Relaxed structures from a DFT study of Sn on W's site in free-standing monolayer 2H-WSe2

They can include metastable forms and reference structures, such as a clean host or a free molecule. Learned potentials proposed many of the starting structures, and made any amorphous part.

A slab (Se72SnW35, charge +1, net moment 1 μB), relaxed in HSE06:
108
Lattice="19.7233 0 0 -9.8616 17.0809 0 0 0 19" pbc="T T F"
Se 6.586 1.9 7.838
Se 9.86 1.902 7.833
Se 13.135 1.901 7.837
Se -0.002 2.072 7.84
Se 8.22 4.747 7.838
Se 11.502 4.747 7.838
Se -1.661 4.827 7.804
Se 1.66 4.826 7.805
Se 4.939 4.754 7.838
Se 14.783 4.755 7.837
Se -3.295 7.611 7.834
Se 0 7.617 7.841
Se 3.294 7.609 7.835
Se 6.577 7.59 7.833
Se 9.861 7.589 7.838
Se 13.145 7.591 7.833
Se -4.919 10.424 7.835
Se -1.639 10.441 7.832
Se 1.639 10.441 7.832
Se 4.919 10.423 7.835
Se 8.214 10.426 7.838
Se 11.509 10.427 7.838
Se -6.512 13.23 7.807
Se 6.512 13.23 7.805
Se -3.265 13.272 7.841
Se -0.001 13.28 7.832
Se 3.264 13.272 7.841
Se -8.064 16.043 7.84
Se 8.065 16.045 7.839
Se -4.852 16.106 7.807
Se -1.625 16.129 7.835
Se 1.623 16.129 7.834
Se 4.85 16.106 7.805
Se 3.292 1.901 7.859
Se 16.429 1.902 7.858
Se 9.861 13.279 7.86
W 9.861 0.007 9.501
W 8.225 2.847 9.501
W 11.497 2.848 9.5
W 4.949 2.857 9.501
W 14.773 2.858 9.499
W -1.7 3 9.499
W 1.696 2.999 9.5
W -3.293 5.721 9.5
W -0.001 5.718 9.5
W 3.291 5.72 9.5
W 6.578 5.7 9.501
W 9.861 5.694 9.501
W 13.144 5.701 9.5
W 4.936 8.537 9.501
W 8.214 8.534 9.501
W 11.508 8.535 9.501
W 14.786 8.538 9.501
W -1.649 8.556 9.5
W 1.649 8.555 9.5
W -6.554 11.37 9.501
W -3.277 11.375 9.501
W 0 11.387 9.501
W 3.277 11.375 9.501
W 6.554 11.37 9.501
W 9.861 11.366 9.501
W -8.114 14.113 9.501
W 8.112 14.111 9.5
W -4.909 14.221 9.501
W -1.628 14.231 9.501
W 1.627 14.232 9.5
W 4.909 14.222 9.5
Sn -9.86 17.079 9.498
W -6.417 17.051 9.501
W -3.262 17.072 9.501
W 3.26 17.072 9.5
W 6.413 17.052 9.499
Se 3.291 1.901 11.142
Se 16.43 1.901 11.14
Se 9.86 13.28 11.142
Se 6.586 1.901 11.164
Se 9.861 1.902 11.168
Se 13.135 1.901 11.163
Se -0.003 2.072 11.159
Se 8.22 4.747 11.163
Se 11.502 4.747 11.163
Se -1.661 4.827 11.195
Se 1.659 4.825 11.195
Se 4.938 4.754 11.164
Se 14.784 4.755 11.163
Se -3.295 7.61 11.166
Se 0 7.617 11.159
Se 3.294 7.609 11.166
Se 6.577 7.59 11.168
Se 9.861 7.589 11.163
Se 13.145 7.59 11.168
Se -4.919 10.424 11.167
Se -1.639 10.441 11.169
Se 1.639 10.441 11.169
Se 4.919 10.423 11.166
Se 8.213 10.426 11.164
Se 11.509 10.427 11.164
Se -6.512 13.23 11.196
Se 6.512 13.23 11.195
Se -3.265 13.272 11.161
Se 0 13.28 11.169
Se 3.265 13.273 11.16
Se -8.066 16.044 11.161
Se 8.065 16.046 11.159
Se -4.852 16.106 11.195
Se -1.625 16.129 11.167
Se 1.624 16.13 11.166
Se 4.851 16.106 11.195

A slab (Se72SnW35, net moment 2 μB), relaxed in HSE06:
108
Lattice="19.7233 0 0 -9.8616 17.0809 0 0 0 19" pbc="T T F"
Se 6.58 1.898 7.838
Se 9.862 1.898 7.834
Se 13.144 1.898 7.839
Se 8.219 4.742 7.839
Se 11.505 4.742 7.839
Se -1.658 4.837 7.804
Se 1.658 4.837 7.804
Se 4.933 4.751 7.837
Se 14.79 4.75 7.838
Se -3.294 7.614 7.835
Se 0 7.625 7.839
Se 3.294 7.614 7.834
Se 6.575 7.586 7.835
Se 9.862 7.582 7.835
Se 13.148 7.586 7.835
Se -4.92 10.427 7.831
Se -1.639 10.445 7.832
Se 1.64 10.445 7.832
Se 4.92 10.427 7.831
Se 8.21 10.418 7.84
Se 11.513 10.418 7.84
Se -6.537 13.24 7.824
Se 6.537 13.239 7.824
Se 9.862 13.24 7.834
Se -3.272 13.272 7.841
Se 0 13.282 7.831
Se 3.272 13.272 7.841
Se -8.075 16.048 7.832
Se 8.075 16.047 7.832
Se -4.855 16.102 7.802
Se -1.627 16.127 7.836
Se 1.628 16.128 7.837
Se 4.855 16.102 7.804
Se 3.277 1.892 7.868
Se 16.446 1.891 7.869
Se 0 2.077 7.853
W 9.862 0.004 9.5
W 8.223 2.842 9.499
W 11.5 2.842 9.5
W 4.942 2.855 9.499
W 14.781 2.855 9.501
W -1.683 3.014 9.501
W 1.684 3.014 9.5
W -3.291 5.726 9.5
W 0 5.732 9.5
W 3.291 5.726 9.5
W 6.573 5.694 9.499
W 9.862 5.69 9.499
W 13.15 5.694 9.5
W 4.934 8.543 9.499
W 8.217 8.524 9.499
W 11.507 8.524 9.499
W 14.789 8.543 9.499
W -1.648 8.56 9.5
W 1.648 8.56 9.5
W -6.549 11.365 9.5
W -3.281 11.375 9.499
W 0 11.392 9.5
W 3.281 11.375 9.5
W 6.549 11.364 9.5
W 9.862 11.359 9.499
W 8.185 14.107 9.5
W 11.539 14.107 9.5
W -4.909 14.226 9.5
W -1.631 14.228 9.5
W 1.631 14.228 9.5
W 4.909 14.226 9.5
W -6.424 17.03 9.5
W 6.424 17.03 9.501
Sn 9.86 17.013 9.5
W -3.267 17.07 9.499
W 3.267 17.07 9.501
Se 3.278 1.892 11.131
Se 16.446 1.892 11.132
Se 0.001 2.077 11.148
Se 6.58 1.898 11.161
Se 9.862 1.898 11.166
Se 13.143 1.898 11.162
Se 8.219 4.742 11.159
Se 11.505 4.742 11.16
Se -1.658 4.837 11.196
Se 1.658 4.837 11.196
Se 4.933 4.751 11.161
Se 14.79 4.751 11.162
Se -3.294 7.615 11.165
Se 0 7.626 11.161
Se 3.294 7.614 11.165
Se 6.575 7.586 11.163
Se 9.862 7.582 11.163
Se 13.148 7.586 11.164
Se -4.92 10.427 11.168
Se -1.639 10.445 11.167
Se 1.639 10.445 11.167
Se 4.92 10.427 11.168
Se 8.21 10.417 11.159
Se 11.513 10.418 11.159
Se -6.537 13.239 11.176
Se 6.538 13.239 11.176
Se 9.862 13.239 11.165
Se -3.271 13.271 11.159
Se 0 13.282 11.168
Se 3.271 13.271 11.159
Se -8.075 16.048 11.167
Se 8.076 16.047 11.168
Se -4.855 16.102 11.197
Se -1.628 16.127 11.163
Se 1.627 16.127 11.163
Se 4.855 16.102 11.198

A slab (Se72SnW35), relaxed in HSE06:
108
Lattice="19.7233 0 0 -9.8616 17.0809 0 0 0 19" pbc="T T F"
Se 3.325 1.915 7.835
Se 6.597 1.898 7.84
Se 9.862 1.901 7.838
Se 13.127 1.898 7.841
Se 16.399 1.915 7.837
Se -0.004 2.011 7.837
Se -1.661 4.79 7.818
Se 1.66 4.785 7.819
Se 4.943 4.759 7.841
Se 8.223 4.751 7.837
Se 11.5 4.751 7.837
Se 14.78 4.76 7.841
Se -3.288 7.601 7.832
Se 0 7.597 7.843
Se 3.288 7.6 7.832
Se 6.578 7.596 7.835
Se 9.862 7.598 7.844
Se 13.145 7.596 7.835
Se -4.913 10.42 7.842
Se -1.635 10.431 7.831
Se 1.636 10.431 7.831
Se 4.915 10.42 7.843
Se 8.219 10.447 7.84
Se 11.505 10.446 7.84
Se -6.478 13.219 7.784
Se 6.48 13.222 7.784
Se -3.252 13.269 7.84
Se 0 13.271 7.835
Se 3.253 13.27 7.841
Se -8.035 16.033 7.846
Se 8.039 16.039 7.849
Se -4.85 16.111 7.82
Se -1.619 16.124 7.83
Se 1.619 16.124 7.83
Se 4.85 16.11 7.819
Se 9.861 13.352 7.892
Sn 0.009 0.012 9.496
W 3.443 0.028 9.498
W 16.277 0.025 9.498
W 1.721 2.925 9.497
W 4.953 2.856 9.499
W 8.228 2.854 9.5
W 11.495 2.854 9.501
W 14.77 2.857 9.499
W 18.003 2.932 9.497
W -3.288 5.72 9.499
W -0.001 5.698 9.498
W 3.288 5.718 9.499
W 6.587 5.706 9.5
W 9.862 5.698 9.501
W 13.136 5.706 9.5
W -1.648 8.546 9.5
W 1.648 8.545 9.5
W 4.93 8.529 9.501
W 14.794 8.529 9.501
W 8.212 8.551 9.501
W 11.512 8.551 9.501
W -6.553 11.382 9.501
W -3.265 11.373 9.501
W 0.001 11.376 9.502
W 3.266 11.373 9.501
W 6.555 11.385 9.501
W 9.862 11.391 9.501
W -8.024 14.124 9.499
W 8.025 14.125 9.499
W -4.899 14.204 9.5
W -1.622 14.231 9.501
W 1.623 14.232 9.501
W 4.901 14.205 9.5
W -3.242 17.063 9.5
W 0 17.079 9.501
W 3.242 17.063 9.5
Se 9.861 13.353 11.107
Se -8.037 16.035 11.149
Se 8.04 16.041 11.146
Se 3.323 1.915 11.16
Se 6.595 1.898 11.159
Se 9.862 1.902 11.164
Se 13.129 1.899 11.159
Se 16.4 1.915 11.158
Se -0.004 2.011 11.156
Se -1.661 4.788 11.177
Se 1.659 4.784 11.176
Se 4.942 4.758 11.157
Se 8.222 4.75 11.164
Se 11.501 4.75 11.164
Se 14.781 4.759 11.158
Se -3.288 7.599 11.168
Se 0 7.595 11.156
Se 3.288 7.598 11.168
Se 6.578 7.595 11.167
Se 9.862 7.598 11.158
Se 13.146 7.595 11.167
Se -4.913 10.419 11.16
Se -1.635 10.43 11.171
Se 1.636 10.429 11.171
Se 4.915 10.42 11.159
Se 8.219 10.447 11.161
Se 11.505 10.447 11.162
Se -6.479 13.22 11.216
Se 6.481 13.223 11.216
Se -3.253 13.27 11.162
Se 0 13.271 11.168
Se 3.254 13.27 11.162
Se -4.852 16.112 11.178
Se -1.62 16.125 11.172
Se 1.62 16.125 11.172
Se 4.851 16.112 11.18

A slab (Se72SnW35), relaxed in HSE06:
108
Lattice="19.7233 0 0 -9.8616 17.0809 0 0 0 19" pbc="T T F"
Se 6.582 1.898 7.837
Se 9.862 1.898 7.833
Se 13.142 1.898 7.838
Se 8.219 4.743 7.839
Se 11.505 4.743 7.839
Se -1.657 4.833 7.803
Se 1.657 4.834 7.802
Se 4.934 4.751 7.837
Se 14.79 4.75 7.838
Se -3.294 7.613 7.834
Se 0 7.622 7.84
Se 3.294 7.613 7.834
Se 6.575 7.587 7.835
Se 9.862 7.584 7.835
Se 13.148 7.587 7.835
Se -4.921 10.427 7.831
Se -1.639 10.443 7.832
Se 1.64 10.444 7.832
Se 4.92 10.427 7.831
Se 8.211 10.42 7.839
Se 11.513 10.42 7.84
Se -6.538 13.242 7.824
Se 6.537 13.241 7.825
Se 9.862 13.244 7.834
Se -3.271 13.27 7.84
Se 0 13.28 7.831
Se 3.271 13.271 7.84
Se -8.072 16.052 7.833
Se -4.852 16.102 7.803
Se -1.626 16.126 7.835
Se 1.627 16.126 7.836
Se 4.852 16.102 7.805
Se 8.07 16.051 7.832
Se 3.278 1.893 7.868
Se 16.444 1.893 7.869
Se 0 2.068 7.856
W 9.862 0.003 9.499
W 8.224 2.843 9.499
W 11.5 2.843 9.5
W 4.944 2.854 9.499
W 14.779 2.854 9.5
W -1.687 3.014 9.501
W 1.686 3.015 9.501
W -3.29 5.724 9.5
W 0 5.727 9.5
W 3.29 5.725 9.499
W 6.574 5.695 9.499
W 9.862 5.691 9.499
W 13.149 5.695 9.499
W 4.935 8.542 9.499
W 8.217 8.526 9.499
W 11.507 8.526 9.499
W 14.789 8.543 9.499
W -1.649 8.558 9.499
W 1.649 8.558 9.499
W -6.549 11.366 9.499
W -3.28 11.374 9.499
W 0 11.39 9.499
W 3.28 11.375 9.499
W 6.549 11.365 9.499
W 9.862 11.361 9.499
W 8.185 14.111 9.5
W 11.538 14.111 9.5
W -4.906 14.226 9.5
W -1.63 14.227 9.499
W 1.631 14.227 9.5
W 4.906 14.226 9.5
W -6.421 17.031 9.5
W 6.422 17.031 9.501
Sn 9.86 17.004 9.504
W -3.264 17.07 9.499
W 3.264 17.07 9.501
Se 3.279 1.893 11.131
Se 16.444 1.894 11.133
Se 0 2.07 11.146
Se 6.582 1.898 11.161
Se 9.861 1.898 11.165
Se 13.141 1.898 11.162
Se 8.219 4.743 11.159
Se 11.504 4.743 11.16
Se -1.657 4.834 11.198
Se 1.658 4.835 11.198
Se 4.934 4.751 11.161
Se 14.789 4.751 11.161
Se -3.294 7.613 11.165
Se 0 7.623 11.159
Se 3.295 7.613 11.165
Se 6.576 7.587 11.163
Se 9.862 7.584 11.163
Se 13.148 7.587 11.164
Se -4.92 10.427 11.168
Se -1.639 10.444 11.167
Se 1.64 10.444 11.167
Se 4.921 10.427 11.168
Se 8.211 10.419 11.159
Se 11.513 10.419 11.159
Se -6.537 13.241 11.175
Se 6.537 13.24 11.175
Se 9.862 13.243 11.166
Se -3.27 13.27 11.159
Se 0 13.28 11.168
Se 3.27 13.27 11.16
Se 8.069 16.05 11.17
Se -8.069 16.051 11.169
Se -4.851 16.102 11.196
Se -1.626 16.126 11.163
Se 1.626 16.126 11.164
Se 4.851 16.102 11.197

A slab (Se72SnW35, charge -1, net moment 1 μB), relaxed in r2SCAN+rVV10:
108
Lattice="19.7951 0 0 -9.8975 17.143 0 0 0 19" pbc="T T F"
Se 3.324 1.919 7.842
Se 6.613 1.906 7.842
Se 9.903 1.905 7.835
Se 13.2 1.901 7.837
Se 0.008 2.086 7.842
Se 1.67 4.836 7.817
Se 4.958 4.776 7.84
Se 8.254 4.762 7.838
Se 11.553 4.759 7.84
Se 14.852 4.762 7.837
Se -1.658 4.859 7.795
Se -3.302 7.642 7.835
Se 3.305 7.641 7.83
Se 6.602 7.617 7.837
Se 9.901 7.614 7.837
Se 13.2 7.615 7.834
Se 0.005 7.652 7.838
Se -4.937 10.468 7.832
Se -1.647 10.484 7.83
Se 1.641 10.482 7.831
Se 4.933 10.46 7.83
Se 8.241 10.462 7.84
Se 11.555 10.463 7.84
Se -6.555 13.291 7.815
Se -3.286 13.327 7.841
Se -0.004 13.329 7.83
Se 3.274 13.314 7.838
Se 6.544 13.278 7.815
Se 9.898 13.306 7.844
Se -8.126 16.117 7.834
Se 8.105 16.095 7.846
Se -4.894 16.176 7.817
Se -1.638 16.186 7.832
Se 1.629 16.184 7.835
Se 4.864 16.151 7.795
Se 16.528 1.887 7.874
W 3.425 0.013 9.502
W 9.894 0 9.502
W 4.964 2.868 9.503
W 8.262 2.859 9.503
W 11.551 2.851 9.501
W 14.847 2.858 9.499
W -1.665 3.038 9.5
W 1.736 2.979 9.501
W -3.295 5.745 9.5
W 6.608 5.718 9.503
W 9.902 5.712 9.502
W 13.205 5.715 9.501
W -0.002 5.753 9.501
W 3.304 5.757 9.502
W -4.949 8.575 9.501
W -1.65 8.592 9.501
W 1.658 8.59 9.502
W 4.948 8.572 9.502
W 8.249 8.562 9.502
W 11.554 8.559 9.502
W -6.57 11.415 9.502
W -3.29 11.42 9.502
W -0.004 11.432 9.502
W 3.288 11.413 9.501
W 6.564 11.404 9.501
W 9.897 11.41 9.501
W 8.183 14.151 9.5
W 11.606 14.169 9.501
W -4.934 14.277 9.502
W -1.637 14.284 9.502
W 1.632 14.277 9.501
W 4.917 14.27 9.5
Sn -9.866 17.139 9.498
W -3.274 17.127 9.503
W 3.278 17.126 9.5
W 6.437 17.067 9.499
Se 16.528 1.887 11.125
Se 3.322 1.919 11.162
Se 6.613 1.906 11.164
Se 9.904 1.905 11.169
Se 13.202 1.901 11.164
Se 0.007 2.085 11.158
Se 1.669 4.835 11.186
Se 4.957 4.776 11.165
Se 8.255 4.762 11.167
Se 11.554 4.759 11.163
Se 14.853 4.761 11.164
Se -1.658 4.858 11.205
Se -3.302 7.641 11.167
Se 3.305 7.641 11.174
Se 6.602 7.618 11.168
Se 9.902 7.614 11.167
Se 13.201 7.614 11.168
Se 0.005 7.651 11.165
Se -4.937 10.468 11.171
Se -1.646 10.483 11.173
Se 1.642 10.482 11.172
Se 4.933 10.461 11.174
Se 8.241 10.463 11.163
Se 11.555 10.463 11.163
Se -6.555 13.292 11.188
Se -3.285 13.327 11.163
Se -0.003 13.329 11.173
Se 3.275 13.315 11.164
Se 6.544 13.28 11.186
Se 9.897 13.307 11.158
Se -8.128 16.117 11.167
Se 8.105 16.096 11.152
Se -4.895 16.176 11.188
Se -1.637 16.186 11.172
Se 1.631 16.184 11.167
Se 4.865 16.151 11.205

A slab (Se72SnW35, charge -1, net moment 1 μB), relaxed in HSE06:
108
Lattice="19.7233 0 0 -9.8616 17.0809 0 0 0 19" pbc="T T F"
Se 3.314 1.913 7.843
Se 6.59 1.898 7.841
Se 9.867 1.898 7.836
Se 13.151 1.894 7.84
Se 0.007 2.075 7.848
Se 8.224 4.745 7.837
Se 11.511 4.741 7.841
Se 14.797 4.745 7.839
Se -1.653 4.839 7.799
Se 1.663 4.815 7.82
Se 4.939 4.76 7.84
Se -3.292 7.614 7.836
Se 0.003 7.622 7.839
Se 3.291 7.613 7.83
Se 6.577 7.59 7.837
Se 9.865 7.586 7.837
Se 13.152 7.587 7.836
Se -4.921 10.431 7.833
Se -1.642 10.445 7.832
Se 1.635 10.444 7.833
Se 4.914 10.424 7.83
Se 8.209 10.423 7.841
Se 11.513 10.424 7.842
Se -6.536 13.245 7.818
Se 6.523 13.233 7.82
Se -3.277 13.279 7.843
Se -0.005 13.281 7.832
Se 3.263 13.268 7.839
Se 9.862 13.253 7.844
Se -8.1 16.061 7.838
Se -4.879 16.118 7.818
Se -1.632 16.127 7.833
Se 1.623 16.125 7.837
Se 4.846 16.094 7.8
Se 16.465 1.881 7.88
Se 8.073 16.038 7.85
W 3.413 0.017 9.5
W 9.857 0 9.499
W 8.232 2.849 9.499
W 11.508 2.84 9.499
W 14.789 2.849 9.5
W 4.948 2.859 9.499
W -1.661 3.025 9.501
W 1.731 2.963 9.5
W -3.286 5.724 9.499
W -0.004 5.731 9.5
W 3.292 5.737 9.499
W 6.584 5.698 9.498
W 9.865 5.691 9.499
W 13.156 5.694 9.499
W -4.933 8.544 9.499
W 4.928 8.542 9.499
W 8.219 8.53 9.499
W 11.511 8.527 9.499
W -1.645 8.561 9.499
W 1.65 8.558 9.499
W -6.548 11.373 9.499
W -3.28 11.379 9.499
W -0.005 11.39 9.499
W 3.275 11.373 9.499
W 6.539 11.361 9.499
W 9.86 11.366 9.499
W 8.161 14.1 9.5
W 11.556 14.115 9.5
W -4.919 14.227 9.5
W -1.633 14.232 9.499
W 1.626 14.225 9.5
W 4.897 14.219 9.5
W 6.414 17.007 9.501
Sn -9.832 17.072 9.506
W -3.262 17.065 9.499
W 3.263 17.064 9.5
Se 16.465 1.882 11.122
Se 3.315 1.913 11.156
Se 6.59 1.899 11.156
Se 9.867 1.898 11.163
Se 13.15 1.894 11.16
Se 0.007 2.079 11.155
Se 8.224 4.745 11.16
Se 11.51 4.742 11.157
Se 14.797 4.746 11.16
Se -1.654 4.84 11.2
Se 1.664 4.816 11.178
Se 4.939 4.76 11.157
Se -3.292 7.614 11.162
Se 0.003 7.622 11.159
Se 3.292 7.613 11.167
Se 6.577 7.59 11.16
Se 9.865 7.586 11.16
Se 13.152 7.587 11.162
Se -4.92 10.43 11.166
Se -1.642 10.445 11.167
Se 1.635 10.444 11.165
Se 4.914 10.423 11.168
Se 8.209 10.423 11.157
Se 11.513 10.423 11.156
Se -6.535 13.244 11.182
Se 6.523 13.232 11.179
Se -3.277 13.279 11.156
Se -0.005 13.281 11.167
Se 3.263 13.267 11.16
Se 9.862 13.252 11.155
Se 8.071 16.036 11.152
Se -8.095 16.059 11.165
Se -4.878 16.119 11.181
Se -1.632 16.127 11.166
Se 1.622 16.125 11.162
Se 4.845 16.093 11.201

A slab (Se72SnW35, charge -2), relaxed in r2SCAN+rVV10:
108
Lattice="19.7951 0 0 -9.8975 17.143 0 0 0 19" pbc="T T F"
Se 6.607 1.904 7.842
Se 9.898 1.907 7.837
Se 13.189 1.904 7.839
Se 16.489 1.912 7.85
Se 0 2.07 7.842
Se -1.662 4.838 7.808
Se 1.663 4.835 7.81
Se 4.951 4.773 7.842
Se 8.249 4.764 7.839
Se 11.547 4.765 7.838
Se 14.846 4.773 7.84
Se -3.3 7.642 7.831
Se 0.001 7.647 7.839
Se 3.302 7.64 7.832
Se 6.598 7.621 7.837
Se 9.898 7.621 7.839
Se 13.198 7.622 7.837
Se -4.932 10.467 7.832
Se -1.643 10.482 7.831
Se 1.644 10.482 7.83
Se 4.933 10.467 7.831
Se 8.242 10.473 7.84
Se 11.555 10.473 7.841
Se -6.54 13.288 7.81
Se -3.277 13.324 7.84
Se 0 13.328 7.83
Se 3.278 13.323 7.838
Se 6.543 13.288 7.808
Se -8.108 16.11 7.844
Se 8.112 16.113 7.843
Se -4.881 16.169 7.812
Se -1.632 16.185 7.832
Se 1.632 16.185 7.83
Se 4.88 16.168 7.808
Se 3.308 1.912 7.851
Se 9.899 13.327 7.852
Sn 0.004 0.007 9.497
W 4.956 2.863 9.502
W 8.254 2.859 9.502
W 11.542 2.859 9.501
W 14.841 2.863 9.499
W -1.713 2.993 9.499
W 1.715 2.989 9.5
W 0 5.747 9.5
W 6.601 5.722 9.502
W 9.898 5.717 9.502
W 13.195 5.722 9.501
W -3.293 5.755 9.5
W 3.295 5.753 9.501
W -4.944 8.576 9.501
W -1.653 8.592 9.501
W 1.654 8.591 9.501
W 4.945 8.576 9.501
W 8.245 8.569 9.501
W 11.551 8.569 9.501
W -6.562 11.417 9.501
W -3.285 11.419 9.502
W 0.001 11.431 9.501
W 3.286 11.419 9.5
W 6.564 11.417 9.5
W 9.898 11.424 9.501
W -8.163 14.166 9.5
W 8.165 14.167 9.499
W -4.922 14.273 9.502
W -1.632 14.283 9.501
W 1.633 14.283 9.5
W 4.923 14.273 9.499
W -6.454 17.136 9.501
W -3.269 17.123 9.502
W 0 17.141 9.501
W 3.27 17.122 9.499
W 6.454 17.134 9.498
Se 16.49 1.91 11.147
Se 9.898 13.328 11.148
Se 3.307 1.912 11.151
Se 6.607 1.904 11.162
Se 9.899 1.906 11.166
Se 13.19 1.904 11.16
Se -0.001 2.069 11.156
Se -1.662 4.836 11.191
Se 1.662 4.834 11.191
Se 4.95 4.773 11.162
Se 8.249 4.764 11.165
Se 11.548 4.764 11.164
Se 14.846 4.772 11.16
Se -3.3 7.641 11.17
Se 0.001 7.646 11.163
Se 3.301 7.64 11.171
Se 6.598 7.622 11.166
Se 9.898 7.622 11.164
Se 13.198 7.621 11.166
Se -4.932 10.467 11.171
Se -1.642 10.482 11.172
Se 1.644 10.482 11.172
Se 4.933 10.468 11.17
Se 8.242 10.474 11.161
Se 11.554 10.474 11.162
Se -6.541 13.288 11.192
Se -3.277 13.324 11.163
Se 0.001 13.329 11.172
Se 3.279 13.324 11.161
Se 6.543 13.289 11.19
Se -8.11 16.111 11.156
Se 8.112 16.114 11.152
Se -4.881 16.169 11.192
Se -1.631 16.185 11.171
Se 1.633 16.185 11.17
Se 4.882 16.168 11.189

A slab (Se72SnW35, charge -2), relaxed in HSE06:
108
Lattice="19.7233 0 0 -9.8616 17.0809 0 0 0 19" pbc="T T F"
Se 6.584 1.894 7.841
Se 9.862 1.897 7.837
Se 13.139 1.894 7.843
Se 8.219 4.745 7.838
Se 11.505 4.745 7.839
Se -1.657 4.815 7.813
Se 1.657 4.813 7.813
Se 4.933 4.755 7.841
Se 14.791 4.754 7.842
Se -3.289 7.611 7.832
Se 0 7.614 7.84
Se 3.289 7.611 7.832
Se 6.574 7.592 7.837
Se 9.862 7.591 7.839
Se 13.15 7.592 7.837
Se -4.914 10.427 7.832
Se -1.637 10.442 7.831
Se 1.638 10.442 7.831
Se 4.915 10.428 7.832
Se 8.211 10.432 7.842
Se 11.513 10.432 7.842
Se -6.52 13.239 7.814
Se 6.522 13.24 7.815
Se -3.267 13.274 7.84
Se 0.001 13.278 7.832
Se 3.268 13.274 7.841
Se -8.08 16.05 7.849
Se -4.865 16.109 7.814
Se -1.626 16.124 7.832
Se 1.626 16.124 7.833
Se 4.865 16.109 7.815
Se 3.299 1.905 7.852
Se 16.424 1.905 7.855
Se -0.003 2.055 7.851
Se 9.862 13.271 7.854
Se 8.084 16.056 7.854
Sn 0.009 0.001 9.506
W 8.224 2.847 9.498
W 11.499 2.847 9.499
W 4.941 2.853 9.498
W 14.783 2.853 9.5
W -1.713 2.976 9.501
W 1.712 2.973 9.5
W -3.283 5.733 9.499
W 0 5.722 9.499
W 3.283 5.732 9.498
W 6.578 5.699 9.498
W 9.862 5.694 9.498
W 13.146 5.699 9.499
W -4.927 8.543 9.498
W 4.927 8.543 9.498
W 8.215 8.535 9.498
W 11.509 8.535 9.498
W -1.647 8.558 9.498
W 1.647 8.558 9.498
W -6.539 11.371 9.499
W -3.274 11.376 9.498
W 0.001 11.387 9.498
W 3.275 11.376 9.499
W 6.54 11.372 9.499
W 9.862 11.376 9.499
W -8.14 14.109 9.5
W 8.143 14.112 9.501
W -4.905 14.219 9.499
W -1.627 14.229 9.499
W 1.627 14.229 9.499
W 4.906 14.22 9.5
W -6.43 17.077 9.499
W -3.256 17.059 9.499
W 0 17.077 9.499
W 3.256 17.058 9.5
W 6.43 17.076 9.502
Se 3.3 1.905 11.146
Se 16.424 1.906 11.147
Se 9.862 13.27 11.146
Se 6.584 1.895 11.155
Se 9.861 1.897 11.16
Se 13.139 1.895 11.157
Se -0.003 2.06 11.153
Se 8.219 4.745 11.158
Se 11.505 4.745 11.158
Se -1.657 4.816 11.186
Se 1.657 4.814 11.184
Se 4.933 4.755 11.155
Se 14.79 4.756 11.156
Se -3.288 7.612 11.165
Se 0 7.615 11.157
Se 3.289 7.611 11.165
Se 6.574 7.592 11.159
Se 9.862 7.591 11.158
Se 13.15 7.592 11.16
Se -4.914 10.427 11.165
Se -1.637 10.442 11.165
Se 1.638 10.442 11.165
Se 4.915 10.427 11.165
Se 8.21 10.431 11.156
Se 11.514 10.431 11.156
Se -6.519 13.237 11.186
Se 6.522 13.239 11.186
Se -3.266 13.273 11.157
Se 0 13.278 11.166
Se 3.267 13.273 11.158
Se -8.076 16.049 11.154
Se -4.864 16.109 11.185
Se -1.626 16.123 11.165
Se 1.625 16.123 11.166
Se 4.863 16.109 11.187
Se 8.082 16.054 11.151
